Relaxed point defects in Zr4O5N2 (I4cm)

Each is one defect in a periodic cell, named by the atoms that it adds and removes. Nearby atoms may have rearranged, and its site needn't be the most stable one. Unless it was free, the lattice is the bulk crystal's, which may come from another functional.

O in place of one N atom (N31O81Zr64, charge +1), relaxed in r2SCAN:
176
Lattice="0 10.2102 -10.0893 10.2102 0 -10.0893 -10.2102 0 -10.0893" pbc="T T T"
O 1.192 8.686 -26.415
O -1.527 9.017 -26.42
Zr -2.342 7.444 -24.981
Zr 2.765 7.871 -24.981
Zr -0.002 5.105 -24.871
N 1.391 6.497 -24.078
N -3.713 8.818 -24.077
O -1.061 8.816 -23.944
O 1.395 9.155 -23.939
O -1.256 6.355 -23.404
O 3.858 8.964 -23.396
Zr 2.611 5.406 -22.686
Zr -4.807 7.603 -22.683
Zr 0.3 7.717 -22.686
Zr -2.493 9.909 -22.686
O -3.577 6.301 -21.371
O 3.914 6.631 -21.37
O -1.195 8.688 -21.374
O 1.525 9.02 -21.369
N -1.131 3.975 -21.27
N 1.127 6.234 -21.269
N -3.98 9.081 -21.274
N 6.241 9.085 -21.268
Zr 0.007 0.017 -20.158
Zr -5.089 5.113 -20.158
Zr 5.104 5.1 -20.172
Zr -2.341 2.765 -19.939
Zr 2.338 7.444 -19.941
Zr -2.767 7.874 -19.939
Zr 7.437 7.865 -19.931
Zr -0.001 5.105 -19.827
N 1.392 3.713 -19.033
N -1.393 6.498 -19.033
N -6.5 8.816 -19.033
N 3.713 8.819 -19.029
O 1.395 1.063 -18.894
O -1.061 1.399 -18.893
O 4.044 3.71 -18.9
O -3.707 4.046 -18.893
O -6.499 6.165 -18.892
O 3.712 6.165 -18.891
O -4.043 6.501 -18.894
O 6.165 6.501 -18.898
O -9.151 8.818 -18.892
O 1.06 8.818 -18.891
O -1.396 9.15 -18.899
O 8.809 9.152 -18.907
O -1.247 3.859 -18.354
O 1.247 6.354 -18.36
O -3.858 8.963 -18.357
O 6.349 8.959 -18.351
Zr -2.495 0.3 -17.641
Zr 0.299 2.496 -17.64
Zr -4.806 2.611 -17.641
Zr 2.608 4.806 -17.648
Zr -2.61 5.405 -17.64
Zr 7.6 5.405 -17.64
Zr -5.406 7.6 -17.635
Zr 4.804 7.593 -17.648
Zr -0.3 7.714 -17.648
Zr 9.907 7.719 -17.641
Zr -7.716 9.91 -17.635
Zr 2.487 9.91 -17.648
O 1.527 1.2 -16.327
O -1.196 1.525 -16.328
O -6.3 3.579 -16.331
O 3.908 3.59 -16.329
O -3.58 3.91 -16.327
O 6.627 3.913 -16.326
O -6.631 6.298 -16.326
O 3.554 6.315 -16.316
O -3.906 6.633 -16.327
O 6.287 6.624 -16.327
O 1.209 8.661 -16.316
O -1.516 9.015 -16.329
N -3.979 1.127 -16.223
N 1.123 3.985 -16.221
N -1.121 6.23 -16.221
N 9.078 6.234 -16.227
N -6.233 9.083 -16.223
N 3.973 9.08 -16.208
Zr -0.001 0.002 -15.124
Zr -5.104 5.105 -15.124
Zr 5.104 5.1 -15.125
Zr -2.769 2.337 -14.899
Zr 7.446 2.341 -14.896
Zr -7.872 2.764 -14.892
Zr 2.339 2.771 -14.893
Zr -2.335 7.445 -14.893
Zr 2.797 7.903 -14.927
Zr -5.094 0.012 -14.769
Zr 5.104 0 -14.786
Zr -0.031 5.075 -14.795
N -6.498 1.393 -13.988
N 3.714 1.394 -13.994
N -1.389 3.718 -14.006
N 8.818 3.714 -13.989
O 1.381 6.488 -14.005
N -3.712 8.82 -13.994
O 1.063 1.41 -13.85
O 6.165 3.71 -13.854
O -6.5 4.045 -13.855
O -3.696 6.169 -13.85
O -6.161 6.501 -13.85
O -1.395 1.067 -13.849
O -4.039 3.712 -13.849
O 3.708 4.043 -13.849
O 6.478 6.169 -13.848
O 3.991 6.497 -13.835
O -1.063 8.814 -13.849
O 1.391 9.097 -13.835
O -3.859 1.248 -13.313
O 6.354 1.25 -13.308
O -8.961 3.849 -13.314
O 1.242 3.897 -13.317
O -1.209 6.348 -13.318
O 3.861 8.967 -13.321
Zr -7.713 0.299 -12.594
Zr 2.496 0.304 -12.596
Zr -0.299 2.493 -12.591
Zr 9.909 2.493 -12.597
Zr -5.407 2.614 -12.597
Zr 4.809 2.603 -12.599
Zr -2.613 4.808 -12.59
Zr 7.597 4.805 -12.597
Zr -4.802 7.602 -12.597
Zr -2.504 9.915 -12.599
Zr 2.646 5.381 -12.548
Zr 0.275 7.752 -12.548
O -1.525 1.198 -11.285
O 8.687 1.187 -11.281
O -9.015 1.529 -11.282
O 1.192 1.534 -11.285
O -3.908 3.582 -11.285
O 6.291 3.583 -11.28
O -6.629 3.911 -11.285
O 3.562 3.933 -11.293
O -3.572 6.298 -11.285
O 3.913 6.632 -11.274
O -1.173 8.668 -11.293
O 1.526 9.02 -11.273
N -6.236 1.126 -11.184
N 3.978 1.138 -11.179
N -1.126 3.981 -11.184
N 1.132 6.239 -11.212
Zr -0.006 0 -10.083
Zr -7.443 2.339 -9.85
Zr 2.759 2.333 -9.841
Zr -2.341 2.766 -9.848
Zr 2.343 7.449 -9.837
Zr -5.107 -0.001 -9.735
Zr 5.106 0.002 -9.734
Zr -0.004 5.103 -9.736
N -3.714 1.392 -8.947
N 6.496 1.391 -8.945
N 1.39 3.715 -8.948
N -1.391 6.497 -8.948
O 1.395 1.06 -8.808
O -1.062 1.397 -8.808
O 4.046 3.705 -8.818
O -3.709 4.044 -8.807
O -6.353 1.248 -8.268
O 3.854 1.245 -8.263
O -1.245 3.861 -8.27
O 1.247 6.353 -8.276
Zr -2.496 0.301 -7.554
Zr 0.298 2.496 -7.55
Zr -4.805 2.61 -7.554
Zr 2.612 4.802 -7.552
O 1.518 1.183 -6.237
O -1.194 1.523 -6.238
N -3.977 1.13 -6.136
N 1.127 3.974 -6.138
Zr -0.006 -0.001 -5.036
O -1.396 1.06 -3.765
O 1.063 1.374 -3.759

One O vacancy (N32O79Zr64, charge +2), relaxed in r2SCAN:
175
Lattice="0 10.2102 -10.0893 10.2102 0 -10.0893 -10.2102 0 -10.0893" pbc="T T T"
O 1.196 8.65 -26.427
O -1.52 8.989 -26.438
Zr -0.096 10.084 -25.329
Zr -2.355 7.409 -24.978
Zr 2.747 7.896 -24.985
Zr -0.002 5.104 -24.865
Zr -5.1 10.205 -24.889
N 1.379 6.554 -24.076
N -3.709 8.822 -24.086
O -1.089 8.778 -23.961
O 1.357 9.374 -23.945
O -1.249 6.339 -23.392
O 3.866 8.915 -23.388
Zr 2.608 5.409 -22.688
Zr -4.799 7.622 -22.689
Zr 0.297 7.732 -22.682
Zr -2.468 9.92 -22.697
O -3.584 6.305 -21.372
O 3.911 6.619 -21.381
O -1.17 8.711 -21.381
O 1.563 8.941 -21.362
N -1.138 3.966 -21.274
N 1.115 6.22 -21.279
N -3.952 9.102 -21.282
N 6.228 9.07 -21.271
Zr -5.091 5.112 -20.166
Zr -0.03 10.199 -20.176
Zr 10.207 10.2 -20.165
Zr -2.343 2.757 -19.943
Zr 2.331 7.431 -19.941
Zr -2.775 7.864 -19.937
Zr 7.442 7.86 -19.948
Zr -0.011 5.1 -19.843
Zr -5.105 10.204 -19.828
Zr 5.123 10.192 -19.796
N 1.377 3.706 -19.052
N -1.4 6.492 -19.04
N -6.508 8.821 -19.023
N 3.706 8.813 -19.036
O -1.07 1.39 -18.908
O 4.036 3.702 -18.897
O -3.71 4.043 -18.892
O -6.501 6.167 -18.9
O 3.713 6.164 -18.908
O -4.05 6.501 -18.898
O 6.166 6.493 -18.895
O -9.148 8.811 -18.9
O 1.048 8.817 -18.902
O -1.407 9.144 -18.905
O 8.809 9.134 -18.901
O 1.379 1.069 -18.806
O 1.243 6.35 -18.366
O -3.865 8.955 -18.356
O 6.347 8.955 -18.357
O -1.252 3.846 -18.35
Zr -2.517 0.3 -17.671
Zr 2.592 4.822 -17.684
Zr 9.91 7.676 -17.674
Zr 2.486 9.91 -17.653
Zr 0.272 2.513 -17.627
Zr -4.798 2.61 -17.623
Zr -2.612 5.4 -17.639
Zr 7.597 5.391 -17.645
Zr -5.411 7.59 -17.634
Zr 4.794 7.592 -17.644
Zr -0.305 7.714 -17.647
Zr -7.698 9.895 -17.639
O -1.236 1.487 -16.34
O -6.289 3.597 -16.328
O 3.908 3.583 -16.334
O -3.551 3.889 -16.317
O 6.623 3.908 -16.333
N 1.13 3.991 -16.268
O -6.66 6.323 -16.327
O 3.585 6.29 -16.333
O -3.923 6.616 -16.333
O 6.299 6.626 -16.326
O 1.189 8.678 -16.332
O -1.53 9.006 -16.333
N -3.979 1.126 -16.229
N -1.127 6.224 -16.228
N 9.08 6.22 -16.23
N -6.237 9.094 -16.214
N 3.968 9.076 -16.226
O 1.44 1.209 -16.11
Zr -5.118 5.101 -15.124
Zr 5.135 5.138 -15.125
Zr -0.004 10.201 -15.124
Zr 2.465 2.833 -15.02
Zr -2.726 2.343 -14.912
Zr 7.443 2.338 -14.895
Zr -7.869 2.76 -14.892
Zr -2.339 7.445 -14.9
Zr 2.761 7.861 -14.901
Zr 5.096 0.004 -14.779
Zr -0.013 5.087 -14.81
N -6.476 1.39 -13.987
N -1.402 3.725 -13.98
N 8.822 3.709 -13.991
N 1.395 6.434 -13.986
N -3.725 8.821 -14.005
N 3.57 1.366 -13.94
O -4.052 3.709 -13.86
O 6.173 3.706 -13.853
O -6.508 4.038 -13.85
O 3.745 4.064 -13.855
O -3.714 6.165 -13.857
O -6.175 6.494 -13.864
O 4.047 6.512 -13.853
O -1.067 8.811 -13.854
O 1.39 9.121 -13.851
O -1.099 1.086 -13.813
O 6.496 6.164 -13.845
O -3.751 1.262 -13.351
O 1.277 3.627 -13.423
O 6.306 1.244 -13.322
O -8.966 3.865 -13.321
O -1.255 6.353 -13.322
O 3.859 8.962 -13.311
Zr -7.705 0.284 -12.595
Zr 9.906 2.485 -12.598
Zr -5.401 2.613 -12.594
Zr 4.796 2.629 -12.602
Zr -2.64 4.809 -12.613
Zr 7.604 4.797 -12.589
Zr 2.636 5.401 -12.59
Zr -4.793 7.571 -12.599
Zr 0.295 7.695 -12.604
Zr -2.502 9.905 -12.595
Zr -0.326 2.586 -12.499
Zr 2.656 0.178 -12.441
O 1.179 1.433 -11.494
O -1.575 1.213 -11.257
O 8.67 1.19 -11.29
O -9.021 1.5 -11.255
O -3.909 3.571 -11.288
O 6.277 3.583 -11.282
O -6.631 3.901 -11.289
O 3.556 3.893 -11.29
O -3.579 6.288 -11.285
O 3.902 6.62 -11.297
O -1.191 8.681 -11.289
O 1.531 8.992 -11.287
N -6.231 1.123 -11.176
N -1.136 3.98 -11.176
N 1.135 6.201 -11.187
N 4.025 1.135 -11.145
Zr -5.11 5.095 -10.084
Zr 2.336 7.442 -9.863
Zr -7.459 2.327 -9.84
Zr 2.802 2.366 -9.829
Zr -2.357 2.749 -9.837
Zr 0.009 5.104 -9.728
N 1.397 3.707 -8.952
N -1.395 6.481 -8.958
O 1.408 1.065 -8.893
N -3.718 1.383 -8.937
N 6.493 1.393 -8.941
O -1.058 1.377 -8.802
O 4.049 3.71 -8.806
O -3.717 4.035 -8.81
O 3.857 1.25 -8.253
O -1.249 3.844 -8.271
O 1.242 6.342 -8.283
O -6.361 1.244 -8.247
Zr 0.303 2.486 -7.559
Zr -4.798 2.601 -7.566
Zr -2.496 0.285 -7.541
Zr 2.611 4.808 -7.545
O 1.513 1.189 -6.265
O -1.203 1.518 -6.24
N -3.995 1.124 -6.128
N 1.132 3.974 -6.139
O -1.408 1.058 -3.762
O 1.069 1.383 -3.76

N in place of one O atom (N33O79Zr64, charge -1), relaxed in r2SCAN:
176
Lattice="0 10.2102 -10.0893 10.2102 0 -10.0893 -10.2102 0 -10.0893" pbc="T T T"
O 1.192 8.685 -26.416
O -1.533 9.013 -26.422
Zr -2.338 7.441 -24.98
Zr 2.77 7.878 -24.975
Zr 0 5.106 -24.864
N 1.393 6.501 -24.079
N -3.713 8.815 -24.079
O -1.058 8.806 -23.949
O 1.391 9.162 -23.939
O -1.249 6.348 -23.397
O 3.869 8.952 -23.414
Zr 2.61 5.405 -22.685
Zr -4.802 7.597 -22.68
Zr 0.305 7.718 -22.683
Zr -2.491 9.907 -22.681
O -3.578 6.296 -21.377
O 3.913 6.625 -21.375
O -1.187 8.698 -21.38
O 1.568 8.955 -21.386
N -1.129 3.975 -21.268
N 1.126 6.215 -21.27
N -3.98 9.08 -21.267
N 6.234 9.08 -21.272
Zr -0.003 0 -20.171
Zr -2.341 2.768 -19.936
Zr 2.335 7.445 -19.944
Zr -2.76 7.882 -19.931
Zr 7.439 7.872 -19.938
Zr 0 5.104 -19.827
Zr -5.106 10.208 -19.823
N 1.392 3.71 -19.038
N -1.393 6.494 -19.043
N -6.5 8.817 -19.037
N 3.715 8.813 -19.03
O 1.397 1.056 -18.906
O -1.06 1.397 -18.897
O 4.045 3.705 -18.903
O -3.709 4.046 -18.899
O -6.503 6.166 -18.896
O 3.711 6.161 -18.898
O -4.046 6.505 -18.898
O 6.165 6.501 -18.899
O -9.154 8.813 -18.897
O 1.067 8.825 -18.906
O -1.41 9.14 -18.882
O 8.812 9.153 -18.9
O -1.25 3.857 -18.351
O 1.245 6.356 -18.358
O -3.867 8.968 -18.351
O 6.354 8.96 -18.351
Zr -4.815 2.61 -17.65
Zr -0.304 7.729 -17.654
Zr -2.498 0.303 -17.639
Zr 0.304 2.493 -17.643
Zr 2.609 4.805 -17.646
Zr -2.611 5.411 -17.641
Zr 7.6 5.407 -17.642
Zr -5.409 7.598 -17.641
Zr 4.803 7.596 -17.642
Zr 9.906 7.715 -17.641
Zr -7.719 9.907 -17.641
Zr 2.499 9.904 -17.634
O 1.531 1.195 -16.351
O -1.193 1.525 -16.328
O -6.304 3.573 -16.327
O 3.913 3.586 -16.336
O -3.586 3.915 -16.333
O 6.632 3.912 -16.326
O -6.627 6.298 -16.328
O 3.575 6.299 -16.328
O -3.912 6.635 -16.329
O 6.299 6.63 -16.329
O 1.193 8.682 -16.328
O -1.523 9.024 -16.32
N -3.979 1.126 -16.224
N 1.125 3.981 -16.236
N -1.131 6.24 -16.231
N 9.083 6.232 -16.224
N -6.236 9.085 -16.226
N 3.982 9.078 -16.219
Zr -0.001 0.002 -15.129
Zr -5.105 5.103 -15.128
Zr 5.104 5.103 -15.127
Zr -2.758 2.342 -14.888
Zr 7.439 2.335 -14.892
Zr -7.877 2.764 -14.888
Zr 2.338 2.773 -14.897
Zr -2.335 7.443 -14.893
Zr 2.768 7.872 -14.89
Zr -5.102 0 -14.778
Zr 5.096 0.002 -14.773
Zr -0.004 5.1 -14.781
N -6.5 1.39 -13.99
N 3.708 1.399 -13.991
N -1.4 3.723 -14.005
N 8.817 3.711 -13.989
N 1.391 6.503 -13.991
N -3.708 8.819 -13.993
O 1.046 1.418 -13.908
O -4.049 3.705 -13.855
O 6.164 3.707 -13.851
O -6.503 4.043 -13.853
O 3.708 4.052 -13.861
O -3.708 6.163 -13.856
O 6.501 6.162 -13.854
O -6.166 6.494 -13.853
O 4.047 6.503 -13.852
O 1.399 9.153 -13.852
O -1.396 1.05 -13.846
O -1.057 8.813 -13.849
O -3.862 1.246 -13.313
O 6.352 1.245 -13.309
O -8.965 3.857 -13.307
O 1.248 3.872 -13.326
O -1.246 6.355 -13.311
O 3.857 8.962 -13.303
Zr -7.716 0.302 -12.594
Zr 2.454 0.326 -12.573
Zr -0.276 2.46 -12.559
Zr 9.904 2.494 -12.594
Zr -5.408 2.61 -12.599
Zr 4.797 2.605 -12.592
Zr -2.601 4.796 -12.603
Zr 7.595 4.801 -12.594
Zr 2.609 5.406 -12.6
Zr -4.804 7.601 -12.604
Zr 0.304 7.715 -12.597
Zr -2.497 9.904 -12.596
O -1.596 1.214 -11.281
O 8.682 1.193 -11.283
O -9.018 1.528 -11.283
N 1.177 1.498 -11.276
O -3.919 3.58 -11.285
O 6.303 3.575 -11.283
O -6.635 3.908 -11.286
O 3.583 3.923 -11.291
O -3.579 6.298 -11.283
O 3.909 6.636 -11.282
O -1.194 8.683 -11.283
O 1.525 9.018 -11.282
N -6.233 1.127 -11.181
N 4.006 1.132 -11.178
N -1.135 3.99 -11.174
N 1.126 6.234 -11.178
Zr 0.051 0.058 -10.116
Zr -5.103 5.105 -10.087
Zr 5.097 5.095 -10.079
Zr 2.709 2.306 -9.882
Zr -2.342 2.765 -9.853
Zr -7.443 2.337 -9.849
Zr 2.337 7.442 -9.847
Zr 5.1 0.007 -9.733
Zr -0.002 5.102 -9.734
N -3.719 1.392 -8.942
N 6.499 1.392 -8.945
N 1.386 3.719 -8.932
N -1.393 6.5 -8.945
O -1.065 1.404 -8.809
O 4.044 3.71 -8.811
O -3.712 4.047 -8.805
O 1.387 1.068 -8.743
O -6.354 1.247 -8.265
O 3.86 1.234 -8.264
O -1.25 3.862 -8.257
O 1.249 6.356 -8.261
Zr -2.488 0.3 -7.56
Zr -4.803 2.61 -7.551
Zr 2.615 4.796 -7.556
Zr 0.295 2.501 -7.537
O 1.528 1.191 -6.211
O -1.196 1.527 -6.236
N -3.981 1.131 -6.132
N 1.128 3.979 -6.128
Zr 0.001 0.001 -5.035
O -1.399 1.059 -3.762
O 1.056 1.396 -3.751
